Relaxed surfaces of Hf2MnIr (Fm-3m)

Miller indices refer to the conventional cell with roughly a = 6.4 Å. A slab's termination, or an adsorbate's site, needn't be the most stable one. Unless it was free, the lattice is the bulk crystal's, which may come from another functional.

A (110) slab (14 Hf, 7 Ir and 7 Mn atoms), relaxed in r2SCAN:
28
Lattice="4.5336 0 0 0 6.4115 0 0 0 28.6009" pbc="T T F"
Hf 2.267 1.608 7.478
Hf 2.267 4.803 7.478
Mn 0 0 7.691
Ir 0 3.206 7.665
Ir 2.267 0 9.773
Hf 0 1.601 9.754
Mn 2.267 3.206 9.782
Hf 0 4.811 9.754
Hf 2.267 1.606 12.029
Hf 2.267 4.806 12.029
Mn 0 0 12.062
Ir 0 3.206 12.052
Ir 2.267 0 14.3
Hf 0 1.6 14.3
Mn 2.267 3.206 14.3
Hf 0 4.811 14.3
Mn 0 0 16.539
Ir 0 3.206 16.549
Hf 2.267 1.606 16.572
Hf 2.267 4.806 16.572
Ir 2.267 0 18.828
Hf 0 1.601 18.847
Mn 2.267 3.206 18.819
Hf 0 4.811 18.847
Mn 0 0 20.91
Ir 0 3.206 20.936
Hf 2.267 1.608 21.123
Hf 2.267 4.803 21.123

A (111) slab (8 Hf, 4 Ir and 4 Mn atoms), relaxed in r2SCAN with the first 6 atoms held:
16
Lattice="4.5336 0 0 -2.2668 3.9262 0 0 0 28.8814" pbc="T T F"
Hf 2.267 1.309 12.127
Ir 0 0 13.053
Hf 0 2.617 13.978
Mn 2.267 1.309 14.903
Hf 0 0 15.829
Ir 0 2.617 16.754
Mn 0 0 7.848
Hf 0 2.617 8.531
Ir 2.267 1.309 9.355
Hf 0 0 10.261
Mn 0 2.617 11.206
Hf 2.267 1.309 17.684
Mn 0 0 18.649
Hf 0 2.617 19.573
Ir 2.267 1.309 20.361
Hf 0 0 21.248

A (311) slab (28 Hf, 14 Ir and 14 Mn atoms), relaxed in r2SCAN:
56
Lattice="7.8525 0 0 2.6175 8.6812 0 0 0 28.532" pbc="T T F"
Mn 5.466 7.824 7.709
Hf 5.111 0.898 8.043
Hf 6.395 5.107 8.042
Ir 2.634 1.484 8.678
Ir 3.992 5.992 8.668
Hf 9.222 6.706 8.93
Hf 7.914 2.335 8.98
Mn 6.649 7.462 9.394
Mn 5.389 3.111 9.462
Hf 2.683 3.933 9.742
Hf 3.939 8.276 9.909
Ir 7.877 4.744 10.325
Ir 6.531 0.378 10.354
Hf 3.923 1.198 10.909
Hf 5.235 5.508 10.899
Mn 2.573 6.302 11.343
Mn 1.286 2.005 11.358
Hf 6.562 2.759 11.845
Hf 7.879 7.09 11.87
Ir 3.917 3.554 12.318
Ir 5.245 7.888 12.351
Hf 7.851 0.003 12.821
Hf 1.317 4.335 12.774
Mn 5.239 0.783 13.316
Mn 6.552 5.132 13.309
Hf 2.612 1.584 13.794
Hf 3.919 5.917 13.775
Ir 7.852 2.368 14.266
Ir 9.161 6.708 14.266
Hf 5.24 3.151 14.738
Hf 6.551 7.5 14.757
Mn 2.613 3.953 15.216
Mn 3.918 8.284 15.223
Hf 7.854 4.732 15.711
Hf 6.535 0.401 15.758
Ir 3.935 1.181 16.214
Ir 5.225 5.529 16.181
Hf 1.29 1.977 16.687
Hf 2.591 6.326 16.662
Mn 6.567 2.73 17.174
Mn 7.897 7.114 17.189
Hf 3.929 3.537 17.623
Hf 5.235 7.908 17.633
Ir 1.321 4.357 18.178
Ir 10.446 8.672 18.207
Hf 6.531 5.141 18.623
Hf 5.17 0.802 18.79
Mn 2.464 1.624 19.07
Mn 3.821 5.954 19.138
Hf 7.791 2.4 19.552
Hf 9.1 6.71 19.602
Ir 5.219 3.251 19.854
Ir 6.478 7.424 19.864
Hf 2.742 3.838 20.489
Hf 4.075 8.31 20.49
Mn 5.004 5.593 20.823

A (331) slab (28 Hf, 14 Ir and 14 Mn atoms), relaxed in r2SCAN:
56
Lattice="4.5336 0 0 0 19.7616 0 0 0 25.2963" pbc="T T F"
Mn 0 19.616 7.795
Hf 0 8.266 8.005
Hf 2.267 18.094 7.986
Ir 2.267 6.816 8.424
Ir 0 16.612 8.428
Hf 0 5.189 8.565
Hf 2.267 15.019 8.601
Mn 2.267 3.659 9.107
Mn 0 13.516 9.173
Hf 0 2.055 9.319
Hf 2.267 11.934 9.315
Ir 2.267 0.503 9.689
Ir 0 10.354 9.771
Hf 2.267 8.87 10.078
Hf 0 18.714 10.072
Mn 0 7.29 10.42
Mn 2.267 17.13 10.454
Hf 2.267 5.714 10.791
Hf 0 15.572 10.834
Ir 0 4.18 11.151
Ir 2.267 14.029 11.199
Hf 2.267 2.613 11.496
Hf 0 12.476 11.541
Mn 0 1.071 11.871
Mn 2.267 10.947 11.908
Hf 0 9.376 12.292
Hf 2.267 19.252 12.251
Ir 2.267 7.801 12.648
Ir 0 17.681 12.648
Hf 0 6.225 13.004
Hf 2.267 16.111 13.046
Mn 2.267 4.655 13.389
Mn 0 14.53 13.425
Hf 0 3.125 13.756
Hf 2.267 12.989 13.8
Ir 2.267 1.572 14.098
Ir 0 11.421 14.146
Hf 0 0.03 14.463
Hf 2.267 9.887 14.505
Mn 2.267 18.233 14.842
Mn 0 8.311 14.876
Hf 2.267 6.731 15.218
Hf 0 16.649 15.224
Ir 0 5.248 15.526
Ir 2.267 15.098 15.607
Hf 2.267 3.667 15.981
Hf 0 13.546 15.977
Mn 0 2.085 16.123
Mn 2.267 11.943 16.19
Hf 2.267 0.582 16.695
Hf 0 10.412 16.731
Ir 2.267 8.785 16.872
Ir 0 18.751 16.869
Hf 0 7.335 17.291
Hf 2.267 17.269 17.311
Mn 0 15.747 17.501

A (211) slab (16 Hf, 8 Ir and 8 Mn atoms), relaxed in r2SCAN:
32
Lattice="4.5336 0 0 0 11.1051 0 0 0 24.1612" pbc="T T F"
Hf 2.267 0.985 7.583
Hf 2.267 6.507 7.611
Mn 2.267 3.601 7.773
Ir 2.267 9.237 7.758
Hf 0 2.822 8.729
Hf 0 8.386 8.75
Mn 0 0.113 8.847
Ir 0 5.632 8.83
Ir 2.267 1.843 10.141
Hf 2.267 4.589 10.105
Mn 2.267 7.361 10.092
Hf 2.267 10.2 10.132
Hf 0 0.948 11.401
Mn 0 3.701 11.427
Hf 0 6.474 11.402
Ir 0 9.237 11.404
Mn 2.267 0 12.734
Hf 2.267 2.753 12.76
Ir 2.267 5.57 12.757
Hf 2.267 8.333 12.759
Ir 0 1.858 14.02
Hf 0 4.607 14.029
Mn 0 7.445 14.069
Hf 0 10.218 14.056
Mn 2.267 3.589 15.314
Ir 2.267 9.175 15.331
Hf 2.267 0.88 15.432
Hf 2.267 6.421 15.412
Mn 0 0.101 16.388
Ir 0 5.57 16.403
Hf 0 2.717 16.578
Hf 0 8.299 16.55
